Relaxed structures from a DFT study of Cl on S's site in free-standing monolayer 2H-MoS2

They can include metastable forms and reference structures, such as a clean host or a free molecule. Learned potentials proposed many of the starting structures, and made any amorphous part.

A slab (ClMo36S71, charge +2, net moment 1 μB), relaxed in r2SCAN+rVV10:
108
Lattice="19.0338 0 0 -9.5169 16.4837 0 0 0 19" pbc="T T F"
S 3.163 1.848 7.909
S 6.339 1.836 7.894
S 9.516 1.834 7.887
S 12.694 1.836 7.889
S 15.873 1.848 7.904
S -1.596 4.561 7.905
S 1.596 4.56 7.907
S 4.759 4.578 7.898
S 7.93 4.579 7.889
S 11.103 4.58 7.887
S 14.274 4.579 7.894
S -3.175 7.32 7.89
S 0 7.31 7.894
S 3.174 7.318 7.892
S 6.346 7.323 7.889
S 9.516 7.325 7.888
S 12.687 7.325 7.888
S -4.762 10.072 7.888
S -1.588 10.067 7.888
S 1.588 10.067 7.887
S 4.762 10.071 7.887
S 7.933 10.072 7.889
S 11.101 10.073 7.89
S -6.351 12.822 7.894
S -3.18 12.823 7.89
S -0.001 12.82 7.886
S 3.179 12.822 7.886
S 6.353 12.822 7.89
S 9.518 12.82 7.898
S -7.95 15.569 7.91
S -4.773 15.576 7.898
S -1.592 15.572 7.889
S 1.59 15.572 7.886
S 4.773 15.575 7.892
S 7.954 15.568 7.906
S 0 1.831 7.96
Mo 6.34 0.004 9.447
Mo 9.517 0.002 9.44
Mo 12.694 0.004 9.441
Mo 7.931 2.749 9.444
Mo 11.103 2.749 9.441
Mo 6.348 5.495 9.447
Mo 9.517 5.495 9.442
Mo 12.686 5.496 9.445
Mo -1.588 8.236 9.443
Mo 1.588 8.236 9.443
Mo 4.761 8.24 9.443
Mo 7.932 8.24 9.443
Mo 11.101 8.24 9.442
Mo 14.272 8.24 9.442
Mo -3.175 10.987 9.441
Mo 0 10.986 9.438
Mo 3.175 10.987 9.439
Mo 6.347 10.987 9.442
Mo 9.517 10.985 9.447
Mo 12.686 10.987 9.445
Mo -4.765 13.738 9.448
Mo -1.589 13.737 9.44
Mo 1.589 13.737 9.437
Mo 4.765 13.738 9.442
Mo 3.16 0.007 9.459
Mo 15.875 0.007 9.453
Mo 1.606 2.759 9.48
Mo 4.763 2.751 9.46
Mo 14.271 2.751 9.454
Mo 17.427 2.759 9.478
Mo 0 5.48 9.455
Mo 3.178 5.496 9.458
Mo 15.855 5.496 9.455
Mo 7.932 13.731 9.457
Mo 11.102 13.73 9.459
Mo 9.517 16.461 9.481
S 3.192 1.834 11.02
S 6.354 1.831 11.005
S 9.518 1.832 10.995
S 12.681 1.831 11
S 15.84 1.832 11.016
S -1.599 4.595 11.016
S 1.597 4.595 11.018
S 4.769 4.586 11.011
S 7.934 4.579 10.999
S 11.1 4.579 10.997
S 14.264 4.584 11.007
S -3.177 7.332 11.001
S 0 7.322 11
S 3.177 7.334 11.002
S 6.347 7.328 10.999
S 9.517 7.325 10.997
S 12.686 7.327 10.998
S -4.759 10.071 10.996
S -1.586 10.071 10.993
S 1.587 10.072 10.992
S 4.759 10.073 10.994
S 7.93 10.069 10.999
S 11.103 10.068 10.999
S -6.341 12.812 11.005
S -3.173 12.82 10.995
S 0.001 12.82 10.99
S 3.174 12.821 10.991
S 6.34 12.813 11.001
S 9.516 12.807 11.011
S -7.922 15.549 11.02
S 7.922 15.55 11.017
S -4.761 15.569 11.004
S -1.586 15.568 10.994
S 1.589 15.568 10.991
S 4.763 15.569 10.998
Cl -0.002 1.832 11.114

A slab (ClMo36S71, charge +1), relaxed in r2SCAN+rVV10:
108
Lattice="19.0338 0 0 -9.5169 16.4837 0 0 0 19" pbc="T T F"
S 3.165 1.848 7.909
S 6.342 1.835 7.894
S 9.517 1.833 7.887
S 12.692 1.835 7.891
S 15.871 1.848 7.906
S -1.596 4.564 7.907
S 1.597 4.563 7.908
S 4.761 4.579 7.899
S 7.931 4.58 7.89
S 11.103 4.58 7.888
S 14.273 4.58 7.896
S -3.174 7.322 7.892
S 0.001 7.313 7.895
S 3.175 7.321 7.893
S 6.347 7.324 7.889
S 9.517 7.325 7.888
S 12.687 7.325 7.888
S -4.76 10.072 7.888
S -1.587 10.069 7.887
S 1.588 10.069 7.887
S 4.761 10.071 7.887
S 7.933 10.071 7.889
S 11.102 10.072 7.889
S -6.349 12.821 7.894
S -3.177 12.822 7.889
S 0 12.82 7.886
S 3.177 12.821 7.886
S 6.351 12.821 7.891
S 9.518 12.818 7.898
S -7.948 15.567 7.91
S -4.77 15.574 7.898
S -1.59 15.57 7.889
S 1.59 15.57 7.887
S 4.771 15.574 7.894
S 7.952 15.567 7.907
S 0 1.832 7.96
Mo 6.343 0.003 9.449
Mo 9.517 0.001 9.443
Mo 12.693 0.002 9.445
Mo 7.933 2.749 9.447
Mo 11.102 2.749 9.444
Mo 6.349 5.496 9.45
Mo 9.517 5.495 9.445
Mo 12.685 5.496 9.448
Mo -1.587 8.238 9.446
Mo 1.588 8.238 9.447
Mo 4.762 8.241 9.446
Mo 7.932 8.24 9.445
Mo 11.102 8.241 9.445
Mo 14.273 8.241 9.445
Mo -3.173 10.988 9.443
Mo 0 10.987 9.442
Mo 3.175 10.988 9.442
Mo 6.347 10.986 9.445
Mo 9.517 10.984 9.449
Mo 12.688 10.986 9.446
Mo -4.762 13.736 9.449
Mo -1.587 13.737 9.443
Mo 1.588 13.737 9.441
Mo 4.763 13.736 9.445
Mo 3.162 0.007 9.46
Mo 15.874 0.006 9.455
Mo 1.607 2.759 9.48
Mo 4.765 2.751 9.461
Mo 14.27 2.75 9.457
Mo 17.426 2.76 9.479
Mo 0 5.482 9.457
Mo 3.179 5.498 9.46
Mo 15.855 5.498 9.457
Mo 7.932 13.729 9.458
Mo 11.103 13.729 9.46
Mo 9.518 16.46 9.48
S 3.193 1.834 11.021
S 6.355 1.831 11.008
S 9.518 1.831 11.001
S 12.68 1.831 11.004
S 15.839 1.832 11.018
S -1.599 4.597 11.018
S 1.597 4.596 11.02
S 4.771 4.586 11.014
S 7.935 4.579 11.004
S 11.1 4.579 11.003
S 14.264 4.585 11.011
S -3.177 7.335 11.006
S 0 7.325 11.004
S 3.178 7.336 11.007
S 6.348 7.328 11.004
S 9.517 7.325 11.002
S 12.686 7.328 11.003
S -4.758 10.072 11.001
S -1.586 10.073 10.999
S 1.587 10.074 10.999
S 4.759 10.073 11
S 7.93 10.069 11.003
S 11.104 10.068 11.004
S -6.339 12.811 11.008
S -3.171 12.82 11
S 0.001 12.82 10.997
S 3.173 12.82 10.998
S 6.34 12.812 11.005
S 9.517 12.806 11.013
S -7.921 15.548 11.02
S 7.922 15.549 11.019
S -4.759 15.568 11.007
S -1.585 15.567 11
S 1.587 15.567 10.998
S 4.761 15.568 11.002
Cl -0.002 1.832 11.114

A slab (ClMo36S71, net moment 1 μB), relaxed in r2SCAN+rVV10:
108
Lattice="19.0338 0 0 -9.5169 16.4837 0 0 0 19" pbc="T T F"
S 3.201 1.817 7.809
S 6.357 1.826 7.827
S 9.523 1.83 7.836
S 12.694 1.832 7.848
S 1.588 4.609 7.811
S 4.764 4.582 7.825
S 7.937 4.579 7.831
S 11.108 4.579 7.842
S -0.007 7.321 7.847
S 3.174 7.338 7.828
S 6.349 7.331 7.831
S 9.521 7.328 7.839
S 12.691 7.325 7.848
S -4.76 10.072 7.849
S -1.589 10.071 7.846
S 1.584 10.075 7.838
S 4.76 10.079 7.836
S 7.934 10.077 7.842
S 11.103 10.075 7.848
S -3.175 12.818 7.845
S 0 12.82 7.84
S 3.175 12.824 7.84
S 6.348 12.824 7.848
S -4.765 15.563 7.846
S -1.584 15.564 7.837
S 1.591 15.568 7.84
S -0.003 1.829 7.922
S 15.874 1.844 7.875
S -1.597 4.555 7.876
S 14.278 4.577 7.859
S -3.173 7.318 7.856
S -6.352 12.824 7.855
S 9.517 12.823 7.859
S -7.956 15.57 7.875
S 4.769 15.573 7.854
S 7.948 15.572 7.875
Mo 1.651 2.781 9.325
Mo 3.17 -0.001 9.405
Mo 6.348 0 9.392
Mo 9.518 -0.001 9.393
Mo 12.689 -0.001 9.402
Mo 15.864 0.001 9.423
Mo 4.771 2.743 9.378
Mo 7.935 2.747 9.387
Mo 11.101 2.747 9.397
Mo 14.266 2.747 9.418
Mo -0.003 5.492 9.406
Mo 3.176 5.507 9.378
Mo 6.349 5.496 9.382
Mo 9.517 5.494 9.393
Mo 12.687 5.494 9.406
Mo 15.857 5.493 9.422
Mo -4.76 8.241 9.406
Mo -1.585 8.243 9.405
Mo 1.588 8.243 9.392
Mo 4.76 8.245 9.388
Mo 7.931 8.242 9.393
Mo 11.103 8.241 9.401
Mo -6.346 10.988 9.406
Mo -3.172 10.989 9.403
Mo 0 10.989 9.397
Mo 3.173 10.99 9.393
Mo 6.344 10.987 9.398
Mo 9.516 10.986 9.406
Mo -4.756 13.736 9.404
Mo -1.585 13.736 9.396
Mo 1.587 13.736 9.395
Mo 4.758 13.735 9.403
Mo 7.926 13.728 9.418
Mo 11.1 13.733 9.422
Mo 17.424 2.749 9.458
Mo 9.506 16.462 9.457
S 3.175 1.847 10.936
S 6.349 1.834 10.943
S 9.513 1.83 10.949
S 1.603 4.57 10.934
S 4.761 4.58 10.93
S 7.928 4.579 10.943
S 3.177 7.327 10.944
S 6.343 7.323 10.943
S 1.588 10.072 10.95
S 4.756 10.07 10.949
S -1.585 15.569 10.949
S 12.674 1.828 10.962
S 15.825 1.828 10.986
S -1.588 4.6 10.979
S 11.095 4.578 10.955
S 14.263 4.582 10.972
S -3.173 7.335 10.965
S 0.007 7.327 10.955
S 9.513 7.323 10.951
S 12.685 7.327 10.96
S -4.757 10.074 10.96
S -1.583 10.076 10.958
S 7.926 10.067 10.955
S 11.102 10.069 10.96
S -6.337 12.815 10.965
S -3.168 12.822 10.958
S 0.001 12.821 10.952
S 3.169 12.818 10.953
S 6.334 12.808 10.962
S 9.514 12.808 10.972
S 7.91 15.538 10.986
S -7.913 15.556 10.979
S -4.753 15.572 10.954
S 1.582 15.566 10.952
S 4.75 15.563 10.964
Cl -0.116 1.764 11.19

A slab (ClMo36S71, net moment 1 μB), relaxed in r2SCAN+rVV10:
108
Lattice="19.0338 0 0 -9.5169 16.4837 0 0 0 19" pbc="T T F"
S 6.339 1.833 7.848
S 9.511 1.83 7.836
S 12.677 1.827 7.827
S 15.833 1.817 7.81
S -1.588 4.61 7.81
S 7.926 4.58 7.842
S 11.096 4.58 7.83
S 14.269 4.582 7.824
S -3.175 7.339 7.827
S 0.007 7.322 7.846
S 6.342 7.325 7.848
S 9.513 7.328 7.839
S 12.685 7.331 7.83
S -4.761 10.079 7.836
S -1.585 10.076 7.837
S 1.589 10.072 7.845
S 4.759 10.073 7.849
S 7.93 10.075 7.848
S 11.1 10.077 7.842
S -6.348 12.825 7.848
S -3.176 12.824 7.84
S 0 12.821 7.84
S 3.175 12.819 7.845
S -1.591 15.569 7.84
S 1.585 15.565 7.837
S 4.765 15.564 7.846
S 0.003 1.829 7.924
S 3.159 1.844 7.876
S 1.596 4.556 7.876
S 4.755 4.577 7.859
S 3.172 7.318 7.856
S 6.351 12.824 7.856
S 9.517 12.824 7.859
S -7.948 15.572 7.876
S -4.769 15.574 7.854
S 7.956 15.57 7.876
Mo 17.384 2.785 9.325
Mo 3.17 0.001 9.424
Mo 6.345 0 9.403
Mo 9.515 0 9.393
Mo 12.686 0.001 9.392
Mo 15.864 -0.001 9.406
Mo 4.767 2.747 9.419
Mo 7.932 2.747 9.397
Mo 11.099 2.747 9.387
Mo 14.262 2.744 9.377
Mo -3.176 5.508 9.377
Mo 0.002 5.493 9.406
Mo 3.177 5.494 9.422
Mo 6.347 5.495 9.406
Mo 9.516 5.495 9.393
Mo 12.685 5.497 9.382
Mo -4.761 8.245 9.387
Mo -1.588 8.244 9.392
Mo 1.585 8.244 9.404
Mo 4.759 8.241 9.406
Mo 7.931 8.242 9.401
Mo 11.102 8.242 9.393
Mo -6.344 10.988 9.397
Mo -3.173 10.99 9.393
Mo -0.001 10.99 9.396
Mo 3.171 10.99 9.403
Mo 6.345 10.988 9.406
Mo 9.518 10.987 9.406
Mo -7.926 13.729 9.419
Mo -4.758 13.736 9.403
Mo -1.587 13.737 9.395
Mo 1.585 13.736 9.396
Mo 4.756 13.736 9.404
Mo 7.934 13.733 9.422
Mo 1.611 2.75 9.459
Mo 9.527 16.461 9.458
S 9.521 1.831 10.948
S 12.685 1.835 10.943
S 15.859 1.849 10.935
S -1.603 4.573 10.935
S 11.106 4.579 10.943
S 14.272 4.58 10.93
S -3.177 7.328 10.943
S 12.69 7.323 10.943
S -4.756 10.07 10.948
S -1.589 10.073 10.949
S 1.585 15.57 10.949
S 3.208 1.828 10.987
S 6.36 1.828 10.962
S 1.587 4.601 10.98
S 4.771 4.583 10.973
S 7.938 4.578 10.955
S -0.007 7.328 10.955
S 3.173 7.335 10.965
S 6.348 7.327 10.96
S 9.52 7.324 10.951
S 1.582 10.077 10.958
S 4.757 10.074 10.96
S 7.931 10.069 10.96
S 11.107 10.067 10.955
S -6.334 12.809 10.962
S -3.169 12.818 10.953
S -0.001 12.821 10.951
S 3.167 12.822 10.958
S 6.337 12.815 10.965
S 9.52 12.808 10.973
S -7.91 15.538 10.987
S -4.75 15.563 10.965
S -1.582 15.566 10.953
S 4.753 15.573 10.955
S 7.912 15.556 10.98
Cl 0.116 1.764 11.19

A slab (ClMo36S71, net moment 1 μB), relaxed in HSE06:
108
Lattice="18.902 0 0 -9.451 16.3696 0 0 0 19" pbc="T T F"
S 3.184 1.796 7.808
S 6.315 1.811 7.828
S 9.458 1.816 7.838
S 4.731 4.55 7.825
S 7.883 4.547 7.832
S 11.031 4.548 7.845
S 1.572 4.586 7.808
S 3.151 7.291 7.828
S 6.304 7.281 7.832
S 9.455 7.278 7.842
S 1.573 10.007 7.841
S 4.727 10.01 7.838
S 7.879 10.008 7.845
S 0 12.731 7.844
S 3.154 12.736 7.844
S -1.573 15.456 7.841
S 1.581 15.46 7.843
S -0.004 1.816 7.924
S 12.607 1.82 7.851
S 15.768 1.833 7.883
S -1.587 4.523 7.884
S 14.179 4.546 7.863
S -3.152 7.268 7.861
S -0.009 7.273 7.851
S 12.603 7.275 7.852
S -4.727 10.003 7.854
S -1.579 10.002 7.85
S 11.027 10.005 7.853
S -6.308 12.734 7.861
S -3.153 12.729 7.85
S 6.305 12.736 7.852
S 9.452 12.735 7.864
S -7.903 15.462 7.885
S -4.732 15.453 7.851
S 4.737 15.467 7.857
S 7.897 15.467 7.884
Mo 1.642 2.765 9.311
Mo 6.304 0 9.387
Mo 9.453 -0.001 9.388
Mo 12.601 0 9.398
Mo 15.754 0.001 9.421
Mo 4.74 2.723 9.369
Mo 7.88 2.727 9.381
Mo 11.025 2.728 9.392
Mo 14.167 2.728 9.414
Mo -0.007 5.457 9.404
Mo 3.153 5.471 9.369
Mo 6.304 5.458 9.375
Mo 9.451 5.456 9.387
Mo 12.598 5.457 9.402
Mo 15.746 5.457 9.42
Mo -1.576 8.187 9.402
Mo 1.577 8.187 9.387
Mo 4.727 8.189 9.381
Mo 7.876 8.185 9.387
Mo 11.025 8.184 9.396
Mo 14.174 8.185 9.403
Mo -3.15 10.913 9.4
Mo 0 10.914 9.393
Mo 3.151 10.915 9.388
Mo 6.3 10.912 9.392
Mo 9.45 10.91 9.402
Mo 12.6 10.911 9.403
Mo -4.723 13.639 9.402
Mo -1.574 13.641 9.393
Mo 1.576 13.642 9.391
Mo 4.725 13.641 9.398
Mo 7.872 13.633 9.414
Mo 11.024 13.636 9.42
Mo -6.303 16.363 9.404
Mo 17.307 2.731 9.46
Mo 9.443 16.351 9.461
S 3.153 1.836 10.919
S 6.304 1.823 10.929
S 9.447 1.818 10.935
S 12.585 1.815 10.949
S 1.592 4.54 10.918
S 4.727 4.548 10.913
S 7.872 4.547 10.928
S 11.017 4.546 10.941
S 0.006 7.281 10.944
S 3.156 7.276 10.929
S 6.298 7.272 10.928
S 9.446 7.272 10.937
S 12.596 7.276 10.948
S -4.725 10.004 10.949
S -1.571 10.008 10.947
S 1.578 10.003 10.937
S 4.723 10 10.935
S 7.871 9.996 10.941
S 11.025 9.998 10.948
S -3.145 12.733 10.947
S 0.002 12.733 10.94
S 3.147 12.729 10.94
S 6.29 12.719 10.949
S -4.717 15.463 10.944
S -1.573 15.462 10.937
S 1.572 15.459 10.939
S 15.712 1.816 10.975
S -1.577 4.573 10.97
S 14.162 4.551 10.961
S -3.152 7.285 10.955
S -6.293 12.725 10.955
S 9.447 12.718 10.961
S -7.854 15.446 10.97
S 7.853 15.428 10.975
S 4.716 15.455 10.952
Cl -0.135 1.741 11.192

A slab (ClMo36S71, charge -1), relaxed in r2SCAN+rVV10:
108
Lattice="19.0338 0 0 -9.5169 16.4837 0 0 0 19" pbc="T T F"
S 3.218 1.814 7.678
S 6.366 1.825 7.726
S 9.527 1.828 7.75
S 1.592 4.621 7.683
S 4.773 4.587 7.718
S 7.945 4.581 7.741
S 3.176 7.345 7.727
S 6.353 7.337 7.741
S 1.583 10.078 7.748
S -4.764 15.561 7.749
S -1.581 15.561 7.747
S -0.028 1.817 7.822
S 12.697 1.828 7.77
S 15.891 1.841 7.826
S -1.593 4.525 7.81
S 11.115 4.579 7.764
S 14.286 4.572 7.786
S -3.169 7.303 7.783
S -0.009 7.321 7.752
S 9.526 7.332 7.759
S 12.696 7.324 7.774
S -4.761 10.072 7.773
S -1.591 10.069 7.763
S 4.761 10.082 7.751
S 7.937 10.084 7.765
S 11.104 10.081 7.774
S -6.363 12.836 7.783
S -3.177 12.816 7.762
S -0.001 12.818 7.754
S 3.175 12.825 7.759
S 6.346 12.828 7.77
S 9.516 12.834 7.787
S -7.981 15.59 7.809
S 1.592 15.566 7.758
S 4.77 15.574 7.779
S 7.956 15.59 7.828
Mo 1.645 2.771 9.15
Mo 3.179 0.024 9.296
Mo 6.348 0 9.294
Mo 4.771 2.743 9.263
Mo 7.934 2.746 9.295
Mo 11.1 2.743 9.316
Mo 14.259 2.745 9.345
Mo 0.02 5.485 9.3
Mo 3.176 5.505 9.264
Mo 6.351 5.498 9.285
Mo 9.52 5.495 9.309
Mo 12.692 5.492 9.331
Mo -4.755 8.239 9.329
Mo -1.579 8.24 9.321
Mo 1.588 8.242 9.296
Mo 4.759 8.244 9.296
Mo 7.932 8.245 9.31
Mo 11.106 8.244 9.324
Mo -6.345 10.994 9.329
Mo -3.171 10.989 9.322
Mo -0.001 10.988 9.31
Mo 3.17 10.988 9.307
Mo 6.339 10.989 9.317
Mo 9.517 10.994 9.331
Mo -4.755 13.743 9.319
Mo -1.586 13.735 9.31
Mo 1.583 13.734 9.312
Mo 4.753 13.734 9.326
Mo 7.921 13.723 9.345
Mo -0.001 16.481 9.306
Mo 3.168 16.479 9.325
Mo -0.019 0.033 9.423
Mo 17.459 2.716 9.423
Mo 15.862 5.479 9.353
Mo 11.09 13.747 9.352
Mo 6.334 16.478 9.362
S 6.336 1.835 10.844
S 3.136 1.868 10.813
S 1.602 4.521 10.81
S 4.754 4.575 10.818
S 3.172 7.314 10.845
S 9.506 1.829 10.862
S 12.665 1.823 10.887
S 15.809 1.823 10.919
S -1.557 4.6 10.906
S 7.923 4.577 10.851
S 11.094 4.576 10.873
S 14.266 4.577 10.902
S -3.163 7.329 10.885
S 0.018 7.313 10.858
S 6.34 7.319 10.852
S 9.512 7.323 10.869
S 12.689 7.327 10.883
S -4.755 10.076 10.881
S -1.579 10.073 10.874
S 1.587 10.065 10.86
S 4.751 10.064 10.863
S 7.924 10.068 10.874
S 11.104 10.073 10.883
S -6.337 12.829 10.884
S -3.168 12.825 10.873
S -0.002 12.818 10.866
S 3.162 12.812 10.87
S 6.325 12.804 10.888
S 9.512 12.815 10.902
S 7.899 15.529 10.918
S -7.895 15.586 10.904
S -4.758 15.589 10.855
S -1.591 15.571 10.859
S 1.574 15.562 10.87
S 4.736 15.555 10.896
Cl -0.278 1.677 11.322

A slab (ClMo36S71, charge -1, net moment 2 μB), relaxed in HSE06:
108
Lattice="18.902 0 0 -9.451 16.3696 0 0 0 19" pbc="T T F"
S 3.167 1.811 7.845
S 6.305 1.815 7.842
S 9.451 1.815 7.839
S 12.597 1.814 7.842
S 15.735 1.81 7.845
S 4.725 4.547 7.845
S 7.876 4.546 7.838
S 11.026 4.546 7.838
S 14.177 4.547 7.844
S -1.577 4.565 7.845
S 1.577 4.564 7.846
S -3.149 7.281 7.842
S 0 7.282 7.847
S 3.149 7.281 7.842
S 6.3 7.276 7.838
S 9.451 7.275 7.836
S 12.602 7.276 7.838
S -4.723 10.005 7.839
S -1.574 10.007 7.84
S 1.574 10.007 7.841
S 4.723 10.005 7.839
S 7.875 10.004 7.838
S 11.027 10.004 7.838
S -6.296 12.73 7.843
S -3.146 12.731 7.841
S 0 12.732 7.84
S 3.147 12.731 7.841
S 6.296 12.73 7.843
S 9.451 12.733 7.845
S -7.863 15.451 7.847
S -4.72 15.457 7.847
S -1.573 15.457 7.84
S 1.573 15.457 7.84
S 4.72 15.456 7.847
S 7.863 15.45 7.847
S 0 1.819 7.909
Mo 4.737 2.725 9.393
Mo 7.88 2.727 9.386
Mo 11.022 2.727 9.386
Mo 14.165 2.724 9.392
Mo 1.639 2.763 9.385
Mo 17.263 2.765 9.383
Mo -3.153 5.468 9.392
Mo -0.001 5.474 9.402
Mo 3.153 5.468 9.393
Mo 6.303 5.458 9.385
Mo 9.451 5.456 9.383
Mo 12.599 5.458 9.385
Mo -4.727 8.189 9.386
Mo -1.574 8.195 9.39
Mo 1.574 8.195 9.391
Mo 4.727 8.189 9.386
Mo 7.876 8.184 9.384
Mo 11.026 8.185 9.383
Mo -6.298 10.91 9.386
Mo -3.147 10.914 9.388
Mo 0 10.916 9.389
Mo 3.148 10.914 9.388
Mo 6.298 10.91 9.386
Mo 9.451 10.91 9.386
Mo -7.868 13.633 9.394
Mo -4.716 13.637 9.391
Mo -1.573 13.64 9.389
Mo 1.573 13.64 9.389
Mo 4.716 13.637 9.391
Mo 7.868 13.633 9.394
Mo 9.451 16.298 9.388
Mo -6.285 16.361 9.403
Mo -3.142 16.363 9.39
Mo 0 16.366 9.388
Mo 3.142 16.363 9.39
Mo 6.286 16.36 9.402
S 3.176 1.819 10.946
S 6.312 1.816 10.936
S 9.451 1.817 10.933
S 12.59 1.816 10.936
S 15.727 1.819 10.945
S 7.878 4.547 10.931
S 11.024 4.547 10.931
S -1.588 4.568 10.945
S 1.587 4.567 10.945
S 4.732 4.551 10.934
S 14.17 4.55 10.933
S -3.153 7.286 10.936
S 0 7.291 10.942
S 3.153 7.286 10.936
S 6.302 7.276 10.931
S 9.451 7.275 10.93
S 12.6 7.276 10.931
S -4.724 10.004 10.934
S -1.575 10.009 10.938
S 1.575 10.009 10.938
S 4.724 10.004 10.934
S 7.875 10.001 10.932
S 11.027 10.001 10.932
S -6.293 12.724 10.937
S -3.145 12.729 10.938
S 0 12.732 10.937
S 3.145 12.729 10.938
S 6.293 12.723 10.937
S 9.451 12.724 10.935
S -7.863 15.438 10.946
S 7.863 15.438 10.946
S -4.711 15.452 10.942
S -1.57 15.457 10.938
S 1.57 15.457 10.938
S 4.711 15.452 10.942
Cl 0.001 1.814 11.164

A slab (ClMo36S71, charge -1), relaxed in HSE06:
108
Lattice="18.902 0 0 -9.451 16.3696 0 0 0 19" pbc="T T F"
S 3.205 1.79 7.681
S 6.325 1.81 7.731
S 7.891 4.549 7.746
S 1.576 4.604 7.684
S 4.74 4.556 7.721
S 3.154 7.299 7.732
S 6.31 7.288 7.747
S -0.032 1.802 7.836
S 9.462 1.816 7.756
S 12.61 1.816 7.779
S 15.781 1.828 7.838
S -1.583 4.491 7.825
S 11.04 4.548 7.772
S 14.189 4.541 7.797
S -3.147 7.253 7.794
S -0.011 7.274 7.761
S 9.461 7.282 7.767
S 12.609 7.274 7.784
S -4.728 10.002 7.784
S -1.581 9.999 7.773
S 1.571 10.01 7.756
S 4.728 10.014 7.757
S 7.883 10.016 7.773
S 11.028 10.012 7.784
S -6.319 12.747 7.794
S -3.156 12.727 7.773
S -0.002 12.73 7.763
S 3.152 12.737 7.766
S 6.303 12.741 7.78
S 9.452 12.747 7.798
S -7.929 15.483 7.825
S -4.729 15.45 7.758
S -1.569 15.452 7.755
S 1.581 15.458 7.766
S 4.736 15.466 7.788
S 7.899 15.482 7.84
Mo 1.641 2.759 9.135
Mo 3.16 0.018 9.298
Mo 6.306 0 9.293
Mo 4.742 2.725 9.258
Mo 7.88 2.727 9.293
Mo 11.024 2.725 9.316
Mo 14.16 2.726 9.347
Mo 0.017 5.453 9.302
Mo 3.155 5.47 9.258
Mo 6.307 5.46 9.281
Mo 9.454 5.457 9.308
Mo 12.604 5.455 9.332
Mo -4.722 8.183 9.333
Mo -1.569 8.184 9.323
Mo 1.578 8.187 9.295
Mo 4.726 8.189 9.294
Mo 7.878 8.188 9.308
Mo 11.029 8.187 9.325
Mo -6.301 10.918 9.333
Mo -3.149 10.913 9.324
Mo 0 10.913 9.311
Mo 3.148 10.913 9.307
Mo 6.296 10.913 9.317
Mo 9.451 10.917 9.333
Mo -4.722 13.646 9.322
Mo -1.575 13.64 9.311
Mo 1.572 13.639 9.312
Mo 4.719 13.639 9.326
Mo 7.866 13.629 9.348
Mo 0 16.367 9.306
Mo 3.145 16.365 9.326
Mo 18.876 0.025 9.431
Mo 17.331 2.696 9.43
Mo 15.753 5.443 9.356
Mo 11.015 13.651 9.356
Mo 6.286 16.362 9.366
S 6.292 1.825 10.833
S 3.115 1.861 10.799
S 1.595 4.489 10.796
S 4.72 4.544 10.805
S 7.867 4.546 10.84
S 3.151 7.263 10.834
S 6.295 7.268 10.84
S -4.721 15.481 10.849
S 9.439 1.817 10.852
S 12.576 1.811 10.878
S 15.692 1.808 10.915
S 11.016 4.544 10.865
S 14.167 4.546 10.896
S -1.543 4.572 10.901
S -3.141 7.28 10.881
S 0.02 7.267 10.851
S 9.445 7.272 10.86
S 12.6 7.277 10.877
S -4.721 10.007 10.876
S -1.568 10.005 10.868
S 1.577 9.996 10.852
S 4.718 9.994 10.853
S 7.869 9.997 10.865
S 11.027 10.003 10.877
S -6.292 12.739 10.881
S -3.145 12.738 10.867
S -0.002 12.73 10.859
S 3.139 12.723 10.862
S 6.281 12.714 10.879
S 9.446 12.725 10.896
S 4.699 15.445 10.889
S 7.837 15.416 10.915
S -7.836 15.479 10.899
S -1.579 15.465 10.851
S 1.563 15.455 10.862
Cl -0.296 1.653 11.319
